Relaxed structures from a DFT study of Co on Sc's site at the coherent twin boundary on (111) in Al3Sc (Pm-3m)

They can include metastable forms and reference structures, such as a clean host or a free molecule. Learned potentials proposed many of the starting structures, and made any amorphous part.

A guest at one site (Al126CoSc41, net moment 1 μB), relaxed in r2SCAN:
168
Lattice="8.6692 -5.0052 0 0 10.0104 0 0 0 32.9508" pbc="T T T"
Sc 5.744 -3.316 1.216
Al 7.226 -0.855 1.243
Al 4.316 -0.825 1.243
Sc 2.925 1.689 1.216
Al 5.797 1.68 1.243
Al 1.444 4.151 1.243
Al 4.353 4.18 1.243
Sc 0 6.633 1.216
Al 2.873 6.685 1.243
Al 1.394 -0.805 1.283
Al 0 1.609 1.283
Al 7.275 4.2 1.283
Al 7.28 -2.611 3.588
Al 4.333 -2.501 3.589
Al 2.768 0.006 3.588
Sc 5.779 0 3.597
Al 1.389 2.394 3.588
Al 4.337 2.504 3.589
Al 7.291 2.605 3.588
Al 0 5.003 3.589
Sc 2.89 5.005 3.597
Al 5.901 5.012 3.588
Al 1.378 7.61 3.588
Co 0 0 4.163
Al 7.239 -4.179 5.947
Al 5.789 -1.68 5.927
Al 1.431 0.826 5.947
Al 4.32 0.831 5.927
Al 7.229 0.848 5.927
Al 2.88 3.325 5.927
Al 4.349 5.837 5.927
Al 1.44 5.854 5.927
Al 0 8.358 5.947
Sc 2.915 -1.683 5.965
Sc 5.754 3.322 5.965
Sc 0 3.366 5.965
Sc 5.783 -3.339 8.284
Al 1.375 -0.794 8.288
Al 4.411 -0.794 8.285
Al 7.151 -0.788 8.285
Al 0 1.588 8.288
Al 5.776 1.582 8.285
Sc 2.887 1.667 8.284
Al 1.518 4.217 8.285
Al 4.258 4.211 8.285
Al 7.294 4.211 8.288
Al 2.893 6.587 8.285
Sc 0 6.677 8.284
Al 7.221 -4.169 10.633
Sc 2.889 -1.668 10.616
Al 5.779 -1.67 10.63
Al 1.448 0.836 10.633
Al 4.334 0.835 10.63
Al 7.225 0.835 10.63
Sc 0 3.335 10.616
Al 2.89 3.336 10.63
Sc 5.781 3.337 10.616
Al 1.444 5.84 10.63
Al 4.336 5.84 10.63
Al 0 8.338 10.633
Al 4.336 -2.503 12.984
Al 7.223 -2.503 12.985
Sc 0 0 12.978
Al 2.89 0.001 12.985
Sc 5.779 0 12.976
Al 1.446 2.502 12.985
Al 4.334 2.502 12.984
Al 7.225 2.502 12.985
Al 0 5.006 12.984
Sc 2.89 5.005 12.976
Al 5.779 5.007 12.985
Al 1.444 7.507 12.985
Sc 5.779 -3.337 15.347
Al 1.444 -0.833 15.345
Al 4.336 -0.834 15.345
Al 7.223 -0.833 15.345
Al 0 1.667 15.345
Sc 2.89 1.669 15.347
Al 5.779 1.667 15.345
Al 1.446 4.172 15.345
Al 4.333 4.172 15.345
Al 7.226 4.172 15.345
Sc 0 6.673 15.347
Al 2.89 6.672 15.345
Al 7.226 -4.172 17.705
Sc 2.89 -1.669 17.703
Al 5.78 -1.667 17.705
Al 1.444 0.833 17.705
Al 4.336 0.833 17.705
Al 7.223 0.834 17.705
Sc 0 3.338 17.703
Al 2.889 3.338 17.705
Sc 5.779 3.336 17.703
Al 1.446 5.839 17.705
Al 4.334 5.838 17.705
Al 0 8.344 17.705
Al 4.333 -2.502 20.065
Al 7.226 -2.502 20.065
Sc 0 0 20.074
Al 2.89 -0.002 20.065
Sc 5.779 0 20.074
Al 1.443 2.503 20.065
Al 4.336 2.503 20.065
Al 7.223 2.504 20.065
Al 0 5.004 20.065
Sc 2.89 5.005 20.074
Al 5.78 5.003 20.065
Al 1.446 7.509 20.065
Sc 5.779 -3.337 22.434
Al 1.447 -0.836 22.417
Al 4.333 -0.835 22.418
Al 7.226 -0.835 22.418
Al 0 1.671 22.417
Sc 2.89 1.668 22.434
Al 5.779 1.67 22.418
Al 1.443 4.17 22.418
Al 4.336 4.17 22.418
Al 7.222 4.169 22.417
Sc 0 6.673 22.434
Al 2.89 6.675 22.418
Al 7.297 -4.213 24.763
Sc 2.889 -1.668 24.762
Al 5.779 -1.584 24.763
Al 1.372 0.792 24.763
Al 4.407 0.793 24.763
Al 7.152 0.792 24.763
Sc 0 3.335 24.762
Sc 5.781 3.337 24.762
Al 2.89 3.421 24.763
Al 1.517 5.797 24.763
Al 4.262 5.798 24.763
Al 0 8.426 24.763
Sc 5.779 -3.336 27.089
Al 1.446 -0.835 27.112
Al 4.333 -0.835 27.107
Al 7.226 -0.835 27.107
Al 0 1.669 27.112
Sc 2.89 1.669 27.089
Al 5.78 1.67 27.107
Al 1.443 4.17 27.107
Al 4.336 4.17 27.107
Al 7.224 4.171 27.112
Sc 0 6.673 27.089
Al 2.89 6.676 27.107
Al 4.333 -2.502 29.457
Al 7.225 -2.502 29.46
Sc 0 0 29.471
Al 2.89 -0.001 29.46
Sc 5.779 0 29.452
Al 1.445 2.504 29.46
Al 4.336 2.504 29.457
Al 7.223 2.502 29.46
Al 0 5.003 29.457
Sc 2.89 5.005 29.452
Al 5.779 5.005 29.46
Al 1.446 7.507 29.46
Al 7.221 -4.169 31.833
Sc 2.891 -1.669 31.821
Al 5.78 -1.665 31.821
Al 1.448 0.836 31.833
Al 4.338 0.832 31.821
Al 7.221 0.833 31.821
Sc 0 3.338 31.821
Al 2.889 3.341 31.821
Sc 5.779 3.336 31.821
Al 1.449 5.838 31.821
Al 4.332 5.837 31.821
Al 0 8.338 31.833

A guest at one site (Al126CoSc41, net moment 1.7 μB), relaxed in r2SCAN:
168
Lattice="8.6692 -5.0052 0 0 10.0104 0 0 0 32.9508" pbc="T T T"
Sc 5.777 -3.336 1.243
Al 8.667 -3.335 1.247
Al 1.443 -0.832 1.25
Al 4.332 -0.832 1.25
Al 7.219 -0.831 1.243
Al 5.777 1.67 1.25
Sc 8.667 1.67 1.243
Al 1.443 4.172 1.247
Al 4.331 4.171 1.25
Al 7.224 4.173 1.245
Al 2.888 6.673 1.245
Sc 2.887 1.67 1.272
Al 7.217 -2.503 3.601
Sc 0.003 0.007 3.62
Al 2.889 0.003 3.634
Sc 5.776 0.002 3.622
Al 8.666 0.006 3.601
Al 1.445 2.503 3.631
Al 4.331 2.502 3.634
Al 7.228 2.506 3.607
Sc 2.886 4.999 3.62
Al 5.778 5.007 3.606
Al 1.442 7.508 3.606
Al 4.334 7.502 3.607
Sc 8.625 -1.643 5.948
Al 7.24 -4.155 5.968
Al 5.757 -1.66 5.968
Al 7.206 0.849 5.968
Al 1.487 0.872 6.049
Al 4.307 0.85 6.022
Al 2.878 3.281 6.049
Sc 5.817 3.359 5.964
Al 1.439 5.818 5.968
Al 4.333 5.81 5.967
Sc 2.889 8.298 5.964
Al 0.025 8.359 5.967
Al 4.365 -0.772 8.292
Al 7.122 -0.775 8.292
Al 1.445 -0.723 8.292
Co 3.203 1.487 8.292
Al 0.078 1.64 8.292
Al 5.741 1.611 8.292
Sc 8.666 1.678 8.292
Al 1.509 4.118 8.292
Al 4.238 4.115 8.292
Al 7.347 4.247 8.292
Al 2.885 6.529 8.292
Sc 5.77 6.672 8.292
Al 1.487 0.872 10.534
Al 2.878 3.281 10.534
Al 7.24 -4.155 10.615
Al 5.757 -1.66 10.615
Sc 8.625 -1.643 10.635
Al 7.206 0.849 10.615
Al 4.307 0.85 10.561
Sc 5.817 3.359 10.619
Al 1.439 5.818 10.615
Al 4.333 5.81 10.616
Sc 2.889 8.298 10.619
Al 0.025 8.359 10.616
Al 2.889 0.003 12.949
Al 4.331 2.502 12.949
Al 7.217 -2.503 12.982
Sc 0.003 0.007 12.963
Sc 5.776 0.002 12.962
Al 8.666 0.006 12.982
Al 1.445 2.503 12.952
Al 7.228 2.506 12.976
Sc 2.886 4.999 12.963
Al 5.778 5.007 12.977
Al 1.442 7.508 12.977
Al 4.334 7.502 12.976
Sc 5.777 -3.336 15.34
Al 8.667 -3.335 15.336
Al 1.443 -0.832 15.333
Al 4.332 -0.832 15.334
Al 7.219 -0.831 15.341
Sc 2.887 1.67 15.311
Al 5.777 1.67 15.334
Sc 8.667 1.67 15.34
Al 1.443 4.172 15.336
Al 4.331 4.171 15.333
Al 7.224 4.173 15.338
Al 2.888 6.673 15.338
Al 7.224 -4.17 17.699
Al 5.776 -1.665 17.7
Sc 8.665 -1.666 17.7
Al 1.442 0.836 17.694
Al 4.333 0.835 17.694
Al 7.219 0.835 17.7
Al 2.887 3.338 17.694
Sc 5.778 3.339 17.698
Al 8.667 3.34 17.7
Al 1.444 5.839 17.699
Al 4.331 5.84 17.7
Sc 2.887 8.342 17.698
Sc 8.667 -5.003 20.07
Al 4.33 -2.5 20.063
Al 7.223 -2.5 20.063
Al 2.887 0 20.06
Sc 5.776 0.002 20.071
Al 8.666 0 20.063
Al 1.441 2.505 20.061
Al 4.333 2.505 20.06
Al 7.22 2.505 20.063
Sc 2.887 5.006 20.07
Al 5.777 5.005 20.062
Al 1.444 7.511 20.062
Sc 5.777 -3.335 22.435
Al 8.667 -3.333 22.418
Al 1.444 -0.833 22.418
Al 4.33 -0.833 22.419
Al 7.223 -0.833 22.419
Sc 2.887 1.67 22.43
Al 5.776 1.672 22.419
Sc 8.667 1.67 22.435
Al 1.441 4.171 22.418
Al 4.333 4.171 22.418
Al 7.221 4.172 22.418
Al 2.887 6.676 22.418
Al 7.295 -4.211 24.767
Sc 8.665 -1.666 24.767
Al 5.776 -1.582 24.767
Al 1.372 0.796 24.767
Al 4.402 0.796 24.767
Al 7.148 0.794 24.767
Sc 5.778 3.339 24.767
Al 2.887 3.419 24.767
Al 8.667 3.423 24.767
Al 1.515 5.798 24.767
Al 4.259 5.798 24.767
Sc 2.887 8.342 24.767
Sc 5.777 -3.335 27.099
Al 8.667 -3.333 27.116
Al 1.444 -0.833 27.116
Al 4.33 -0.833 27.115
Al 7.223 -0.833 27.115
Sc 2.887 1.67 27.104
Al 5.776 1.672 27.115
Sc 8.667 1.67 27.099
Al 1.441 4.171 27.116
Al 4.333 4.171 27.116
Al 7.221 4.172 27.116
Al 2.887 6.676 27.116
Sc 8.667 -5.003 29.464
Al 4.33 -2.5 29.471
Al 7.223 -2.5 29.471
Al 2.887 0 29.474
Sc 5.776 0.002 29.463
Al 8.666 0 29.471
Al 1.441 2.505 29.473
Al 4.333 2.505 29.474
Al 7.22 2.505 29.471
Sc 2.887 5.006 29.464
Al 5.777 5.005 29.471
Al 1.444 7.511 29.471
Al 7.224 -4.17 31.834
Al 5.776 -1.665 31.834
Sc 8.665 -1.666 31.833
Al 1.442 0.836 31.84
Al 4.333 0.835 31.84
Al 7.219 0.835 31.834
Al 2.887 3.338 31.84
Sc 5.778 3.339 31.836
Al 8.667 3.34 31.834
Al 1.444 5.839 31.834
Al 4.331 5.84 31.834
Sc 2.887 8.342 31.836

A guest at one site (Al126CoSc41, net moment 0.7 μB), relaxed in r2SCAN:
168
Lattice="8.6692 -5.0052 0 0 10.0104 0 0 0 32.9508" pbc="T T T"
Al 1.449 -0.831 1.241
Al 4.335 -0.839 1.241
Al 7.224 -0.839 1.241
Al 0.005 1.671 1.241
Sc 2.893 1.67 1.241
Al 5.779 1.662 1.242
Sc 8.666 1.67 1.241
Al 1.441 4.174 1.241
Al 4.329 4.174 1.242
Al 7.23 4.174 1.242
Al 2.885 6.676 1.241
Sc 5.779 6.67 1.241
Al 7.218 -2.52 3.615
Sc 0.027 0.015 3.599
Al 2.902 0.014 3.615
Sc 5.779 -0.031 3.599
Al 8.657 0.014 3.615
Al 1.463 2.506 3.615
Al 4.357 2.516 3.6
Al 7.202 2.516 3.6
Sc 2.863 5.02 3.599
Al 5.779 4.979 3.6
Al 1.426 7.511 3.615
Al 4.341 7.49 3.615
Co 5.779 3.337 5.419
Al 4.388 0.952 5.949
Al 7.171 0.952 5.949
Al 3.018 3.324 5.949
Al 8.54 3.324 5.949
Al 4.41 5.734 5.949
Al 7.149 5.734 5.949
Sc 2.89 -1.668 5.975
Al 5.779 -1.659 5.951
Al 1.437 0.83 5.951
Sc 0 3.337 5.975
Al 1.453 5.835 5.951
Al 5.779 1.709 8.229
Al 4.37 4.15 8.229
Al 7.189 4.15 8.229
Al 8.631 -3.446 8.269
Sc 5.779 -3.274 8.314
Al 4.41 -0.746 8.269
Al 7.148 -0.746 8.269
Sc 2.835 1.637 8.314
Al 1.559 4.193 8.269
Sc 0.054 6.642 8.314
Al 2.928 6.564 8.269
Al 1.331 9.198 8.269
Sc 2.89 -1.668 10.591
Al 5.779 -1.647 10.646
Al 1.427 0.824 10.646
Al 4.332 0.841 10.641
Al 7.227 0.841 10.641
Sc 0 3.337 10.591
Al 2.894 3.332 10.641
Sc 5.779 3.337 10.618
Al 8.665 3.332 10.641
Al 1.463 5.829 10.646
Al 4.341 5.838 10.641
Al 7.218 5.838 10.641
Al 4.336 -2.503 12.984
Al 7.223 -2.503 12.984
Al 2.889 0.002 12.984
Sc 5.779 0.004 12.989
Al 1.446 2.501 12.984
Al 4.333 2.501 12.998
Al 7.226 2.501 12.998
Al 0.001 5.007 12.984
Sc 2.894 5.003 12.989
Al 5.779 5.008 12.998
Sc 8.665 5.003 12.989
Al 1.444 7.507 12.984
Sc 5.779 -3.336 15.358
Al 1.443 -0.834 15.35
Al 4.336 -0.833 15.35
Al 7.223 -0.833 15.35
Al 0 1.667 15.35
Sc 2.889 1.668 15.358
Al 5.779 1.669 15.353
Al 1.447 4.171 15.35
Al 4.335 4.171 15.353
Al 7.224 4.171 15.353
Sc 0.001 6.673 15.358
Al 2.89 6.672 15.35
Al 7.225 -4.172 17.715
Sc 2.89 -1.668 17.708
Al 5.779 -1.668 17.715
Al 1.445 0.834 17.715
Al 4.336 0.834 17.715
Al 7.223 0.834 17.715
Sc 0 3.337 17.708
Al 2.89 3.337 17.715
Sc 5.779 3.337 17.711
Al 1.445 5.839 17.715
Al 4.334 5.838 17.715
Al -0.001 8.343 17.715
Al 4.334 -2.502 20.074
Al 7.225 -2.502 20.074
Sc 0.001 0.001 20.083
Al 2.89 -0.001 20.074
Sc 5.779 -0.001 20.083
Al 1.444 2.503 20.074
Al 4.336 2.503 20.075
Al 7.223 2.503 20.075
Al 0 5.004 20.074
Sc 2.889 5.006 20.083
Al 5.779 5.004 20.075
Al 1.446 7.508 20.074
Sc 5.779 -3.337 22.444
Al 1.446 -0.835 22.427
Al 4.333 -0.835 22.427
Al 7.226 -0.835 22.427
Al 0 1.67 22.427
Sc 2.89 1.668 22.444
Al 5.779 1.67 22.428
Al 1.443 4.17 22.427
Al 4.336 4.17 22.428
Al 7.223 4.17 22.428
Sc 0 6.674 22.444
Al 2.89 6.675 22.427
Al 7.296 -4.213 24.773
Sc 2.89 -1.668 24.772
Al 5.779 -1.584 24.772
Al 1.372 0.792 24.772
Al 4.407 0.793 24.773
Al 7.152 0.793 24.773
Sc 0 3.337 24.772
Sc 5.779 3.337 24.773
Al 2.89 3.42 24.773
Al 1.518 5.797 24.772
Al 4.263 5.797 24.773
Al -0.001 8.426 24.773
Sc 5.779 -3.336 27.101
Al 1.446 -0.835 27.118
Al 4.334 -0.834 27.118
Al 7.225 -0.834 27.118
Al 0 1.669 27.118
Sc 2.889 1.668 27.101
Al 5.779 1.671 27.118
Al 1.444 4.17 27.118
Al 4.337 4.17 27.118
Al 7.222 4.17 27.118
Sc 0 6.673 27.101
Al 2.89 6.674 27.118
Al 4.334 -2.501 29.47
Al 7.225 -2.501 29.47
Sc 0 0 29.462
Al 2.889 -0.001 29.47
Sc 5.779 0 29.462
Al 1.443 2.503 29.47
Al 4.335 2.503 29.471
Al 7.224 2.503 29.471
Al 0.001 5.004 29.47
Sc 2.89 5.005 29.462
Al 5.779 5.005 29.471
Al 1.446 7.508 29.47
Al 7.224 -4.171 31.831
Sc 2.89 -1.668 31.833
Al 5.779 -1.669 31.831
Al 1.445 0.834 31.831
Al 4.335 0.834 31.831
Al 7.224 0.834 31.831
Sc 0 3.337 31.833
Al 2.89 3.337 31.831
Sc 5.779 3.337 31.84
Al 1.444 5.84 31.831
Al 4.335 5.839 31.831
Al 0 8.342 31.831

A guest at one site (Al126CoSc41, net moment 1.1 μB), relaxed in r2SCAN:
168
Lattice="8.6692 -5.0052 0 0 10.0104 0 0 0 32.9508" pbc="T T T"
Sc 5.779 -3.337 1.228
Al 7.219 -0.831 1.232
Al 1.512 -0.733 1.229
Al 4.268 -0.733 1.229
Al 0.121 1.676 1.229
Al 5.659 1.676 1.229
Al 1.499 4.063 1.229
Al 4.281 4.063 1.229
Al 7.23 4.174 1.232
Sc 0 6.674 1.228
Al 2.89 6.667 1.232
Co 2.89 1.668 1.757
Al 4.333 -2.488 3.574
Al 7.238 -2.508 3.574
Al 2.89 0.025 3.581
Sc 5.809 -0.017 3.605
Al 1.467 2.49 3.581
Al 4.313 2.49 3.581
Al 7.211 2.497 3.574
Al 0.012 4.996 3.574
Sc 2.89 5.039 3.605
Al 5.768 4.996 3.574
Sc 8.64 4.988 3.605
Al 1.447 7.523 3.574
Al 5.784 -1.673 5.941
Al 1.44 0.831 5.938
Al 4.339 0.831 5.938
Al 7.23 0.833 5.941
Al 2.89 3.342 5.938
Al 8.665 3.332 5.941
Al 1.443 5.845 5.941
Al 4.336 5.845 5.941
Al 7.218 5.838 5.941
Sc 2.89 -1.664 5.952
Sc 0.003 3.335 5.952
Sc 5.776 3.335 5.952
Sc 5.779 -3.337 8.286
Al 1.373 -0.793 8.285
Al 4.407 -0.793 8.285
Al 7.154 -0.793 8.284
Al -0.001 1.586 8.285
Al 5.78 1.586 8.285
Sc 2.89 1.668 8.277
Al 1.516 4.213 8.285
Al 4.263 4.213 8.285
Al 7.295 4.212 8.284
Al 2.89 6.592 8.284
Sc 0 6.674 8.286
Al 7.224 -4.17 10.63
Sc 2.89 -1.669 10.615
Al 5.779 -1.669 10.63
Al 1.446 0.835 10.63
Al 4.333 0.835 10.63
Al 7.225 0.835 10.63
Sc 0 3.337 10.615
Al 2.89 3.335 10.63
Sc 5.78 3.337 10.615
Al 1.444 5.84 10.63
Al 4.335 5.84 10.63
Al 0 8.341 10.63
Al 4.336 -2.503 12.983
Al 7.224 -2.503 12.983
Sc 0 0 12.975
Al 2.89 0.002 12.982
Sc 5.779 0 12.975
Al 1.447 2.502 12.982
Al 4.333 2.502 12.982
Al 7.225 2.502 12.983
Al 0 5.006 12.983
Sc 2.89 5.005 12.975
Al 5.779 5.006 12.983
Al 1.444 7.507 12.983
Sc 5.779 -3.337 15.346
Al 1.444 -0.834 15.344
Al 4.336 -0.834 15.344
Al 7.223 -0.833 15.344
Al 0 1.667 15.344
Sc 2.89 1.668 15.346
Al 5.78 1.667 15.344
Al 1.446 4.172 15.344
Al 4.334 4.172 15.344
Al 7.226 4.172 15.344
Sc 0 6.674 15.346
Al 2.89 6.672 15.344
Al 7.226 -4.172 17.705
Sc 2.89 -1.669 17.702
Al 5.78 -1.667 17.705
Al 1.444 0.833 17.705
Al 4.336 0.833 17.705
Al 7.223 0.833 17.705
Sc 0 3.337 17.702
Al 2.89 3.338 17.705
Sc 5.78 3.337 17.702
Al 1.446 5.839 17.705
Al 4.333 5.839 17.705
Al 0 8.343 17.705
Al 4.333 -2.502 20.067
Al 7.226 -2.502 20.067
Sc 0 0 20.074
Al 2.89 -0.002 20.065
Sc 5.779 0 20.074
Al 1.443 2.504 20.065
Al 4.337 2.504 20.065
Al 7.223 2.504 20.067
Al 0 5.003 20.067
Sc 2.89 5.005 20.074
Al 5.78 5.003 20.067
Al 1.447 7.509 20.067
Sc 5.779 -3.337 22.44
Al 1.447 -0.835 22.418
Al 4.333 -0.835 22.418
Al 7.225 -0.835 22.417
Al 0.001 1.67 22.418
Sc 2.89 1.668 22.431
Al 5.779 1.67 22.418
Al 1.443 4.169 22.418
Al 4.336 4.169 22.418
Al 7.224 4.171 22.417
Sc 0 6.674 22.44
Al 2.89 6.674 22.417
Al 7.301 -4.212 24.765
Sc 8.666 -1.667 24.76
Al 5.777 -1.582 24.765
Al 1.38 0.797 24.768
Al 4.4 0.797 24.768
Al 7.148 0.793 24.765
Sc 5.782 3.338 24.76
Al 2.89 3.412 24.768
Al 1.519 5.794 24.765
Al 4.261 5.794 24.765
Sc 2.89 8.339 24.76
Al 0.002 8.429 24.765
Sc 5.779 -3.337 27.092
Al 1.448 -0.834 27.11
Al 4.331 -0.834 27.11
Al 7.225 -0.835 27.106
Al 0.002 1.671 27.11
Sc 2.89 1.668 27.127
Al 5.778 1.671 27.11
Al 1.443 4.168 27.11
Al 4.336 4.168 27.11
Al 7.224 4.171 27.106
Sc 0 6.674 27.092
Al 2.89 6.675 27.106
Al 4.336 -2.501 29.462
Al 7.225 -2.504 29.462
Al 2.89 -0.005 29.482
Sc 5.781 -0.001 29.454
Al 1.44 2.505 29.482
Al 4.339 2.505 29.482
Al 7.224 2.501 29.462
Al 0.002 5.006 29.462
Sc 2.89 5.007 29.454
Al 5.778 5.006 29.462
Sc 8.668 5.004 29.454
Al 1.444 7.509 29.462
Al 7.245 -4.162 31.836
Al 5.761 -1.655 31.836
Sc 8.63 -1.646 31.813
Al 7.204 0.843 31.836
Sc 5.819 3.36 31.813
Al 1.447 5.817 31.836
Al 4.332 5.817 31.836
Sc 2.89 8.296 31.813
Al 0.018 8.355 31.836
Al 1.495 0.863 31.881
Al 4.284 0.863 31.881
Al 2.89 3.279 31.881

A guest at one site (Al126CoSc41, net moment 1.2 μB), relaxed in r2SCAN:
168
Lattice="8.6692 -5.0052 0 0 10.0104 0 0 0 32.9508" pbc="T T T"
Sc 5.78 -3.337 1.244
Al 7.222 -0.833 1.247
Al 7.227 4.171 1.246
Sc 0.001 6.673 1.244
Al 2.891 6.669 1.247
Al 1.447 -0.834 1.251
Al 4.335 -0.834 1.252
Al 0.002 1.669 1.251
Sc 2.889 1.667 1.275
Al 5.779 1.667 1.253
Al 1.446 4.169 1.252
Al 4.334 4.17 1.253
Al 4.337 -2.505 3.606
Al 7.222 -2.503 3.607
Sc 0.005 0.002 3.618
Al 2.888 0.003 3.64
Sc 5.774 0.006 3.628
Al 1.448 2.498 3.64
Al 4.332 2.5 3.638
Al 7.23 2.504 3.608
Al 0 5.007 3.606
Sc 2.893 4.996 3.628
Al 5.785 5.008 3.608
Al 1.444 7.504 3.607
Al 7.242 -4.156 5.966
Sc 8.628 -1.651 5.961
Al 5.752 -1.643 5.975
Al 7.222 0.847 5.961
Sc 5.815 3.356 5.96
Al 1.454 5.802 5.975
Al 4.346 5.83 5.961
Al 0.023 8.349 5.966
Sc 2.885 8.296 5.961
Al 1.486 0.857 6.067
Al 4.291 0.865 6.052
Al 2.895 3.283 6.052
Sc 5.772 -3.314 8.292
Al 1.422 -0.756 8.292
Al 7.114 -0.773 8.292
Al 4.3 -0.688 8.292
Al 0.057 1.608 8.292
Al 5.824 1.625 8.292
Co 3.469 2.002 8.292
Al 1.555 4.066 8.292
Al 4.32 4.23 8.292
Al 7.333 4.233 8.292
Al 2.889 6.546 8.292
Sc 0.017 6.654 8.292
Al 1.486 0.857 10.517
Al 4.291 0.865 10.532
Al 2.895 3.283 10.532
Al 7.242 -4.156 10.618
Sc 8.628 -1.651 10.623
Al 5.752 -1.643 10.609
Al 7.222 0.847 10.623
Sc 5.815 3.356 10.624
Al 1.454 5.802 10.609
Al 4.346 5.83 10.623
Al 0.023 8.349 10.618
Sc 2.885 8.296 10.623
Al 2.888 0.003 12.944
Al 1.448 2.498 12.944
Al 4.332 2.5 12.946
Al 4.337 -2.505 12.978
Al 7.222 -2.503 12.978
Sc 0.005 0.002 12.966
Sc 5.774 0.006 12.956
Al 7.23 2.504 12.976
Al 0 5.007 12.978
Sc 2.893 4.996 12.956
Al 5.785 5.008 12.976
Al 1.444 7.504 12.978
Sc 5.78 -3.337 15.34
Al 1.447 -0.834 15.333
Al 4.335 -0.834 15.332
Al 7.222 -0.833 15.337
Al 0.002 1.669 15.333
Sc 2.889 1.667 15.309
Al 5.779 1.667 15.331
Al 1.446 4.169 15.332
Al 4.334 4.17 15.331
Al 7.227 4.171 15.338
Sc 0.001 6.673 15.34
Al 2.891 6.669 15.337
Al 7.226 -4.172 17.698
Al 5.779 -1.666 17.698
Sc 8.668 -1.668 17.698
Al 1.446 0.834 17.693
Al 4.335 0.833 17.692
Al 7.222 0.833 17.699
Al 2.89 3.336 17.692
Sc 5.781 3.337 17.697
Al 1.448 5.837 17.698
Al 4.333 5.837 17.699
Al 0.001 8.343 17.698
Sc 2.89 8.34 17.698
Al 4.333 -2.502 20.062
Al 7.226 -2.503 20.062
Sc 0.001 0 20.07
Al 2.89 -0.002 20.06
Sc 5.779 0 20.07
Al 1.444 2.502 20.06
Al 4.336 2.502 20.059
Al 7.222 2.502 20.062
Al 0 5.002 20.062
Sc 2.89 5.003 20.07
Al 5.779 5.002 20.062
Al 1.447 7.508 20.062
Sc 5.779 -3.338 22.434
Al 1.447 -0.836 22.418
Al 4.332 -0.835 22.418
Al 7.225 -0.836 22.419
Al 0.001 1.67 22.418
Sc 2.89 1.667 22.43
Al 5.779 1.669 22.418
Al 1.443 4.168 22.418
Al 4.336 4.169 22.418
Al 7.224 4.17 22.418
Sc 0 6.673 22.434
Al 2.89 6.674 22.419
Al 7.298 -4.214 24.767
Sc 8.668 -1.669 24.767
Al 5.779 -1.585 24.767
Al 1.375 0.793 24.767
Al 4.404 0.793 24.767
Al 7.151 0.792 24.767
Sc 5.781 3.336 24.767
Al 2.89 3.416 24.767
Al 1.517 5.796 24.767
Al 4.262 5.796 24.767
Sc 2.89 8.339 24.767
Al 0.001 8.425 24.767
Sc 5.779 -3.338 27.101
Al 1.447 -0.836 27.117
Al 4.332 -0.835 27.117
Al 7.225 -0.836 27.116
Al 0.001 1.67 27.117
Sc 2.89 1.667 27.105
Al 5.779 1.669 27.117
Al 1.443 4.168 27.117
Al 4.336 4.169 27.117
Al 7.224 4.17 27.117
Sc 0 6.673 27.101
Al 2.89 6.674 27.116
Al 4.333 -2.502 29.473
Al 7.226 -2.503 29.473
Sc 0.001 0 29.465
Al 2.89 -0.002 29.475
Sc 5.779 0 29.465
Al 1.444 2.502 29.475
Al 4.336 2.502 29.476
Al 7.222 2.502 29.473
Al 0 5.002 29.473
Sc 2.89 5.003 29.465
Al 5.779 5.002 29.473
Al 1.447 7.508 29.473
Al 7.226 -4.172 31.837
Al 5.779 -1.666 31.837
Sc 8.668 -1.668 31.837
Al 1.446 0.834 31.842
Al 4.335 0.833 31.843
Al 7.222 0.833 31.836
Al 2.89 3.336 31.843
Sc 5.781 3.337 31.838
Al 1.448 5.837 31.837
Al 4.333 5.837 31.836
Al 0.001 8.343 31.837
Sc 2.89 8.34 31.837
